Relaxed crystal structures

Ga2CrTe4 (P-3m1), relaxed in r2SCAN:
{"group": "P-3m1", "cell": {"a": 4.175, "c": 14.114}, "sites": [["Ga", "2d", "1/3", "2/3", 0.2866], ["Cr", "1a", 0, 0, 0], ["Te", "2d", "1/3", "2/3", 0.1015], ["Te", "2d", "1/3", "2/3", 0.6281]]}

V5Mn4Ru (P4/mmm), relaxed in r2SCAN:
{"group": "P4/mmm", "cell": {"a": 2.983, "c": 14.943}, "sites": [["V", "1a", 0, 0, 0], ["V", "2g", 0, 0, 0.1994], ["V", "2g", 0, 0, 0.3979], ["Mn", "2h", 0.5, 0.5, 0.0994], ["Mn", "2h", 0.5, 0.5, 0.2978], ["Ru", "1d", 0.5, 0.5, 0.5]]}

V5Mn4Ru (P4/mmm), no spin, relaxed in r2SCAN:
{"group": "P4/mmm", "cell": {"a": 2.878, "c": 14.451}, "sites": [["V", "1a", 0, 0, 0], ["V", "2g", 0, 0, 0.1959], ["V", "2g", 0, 0, 0.3908], ["Mn", "2h", 0.5, 0.5, 0.0985], ["Mn", "2h", 0.5, 0.5, 0.2962], ["Ru", "1d", 0.5, 0.5, 0.5]]}
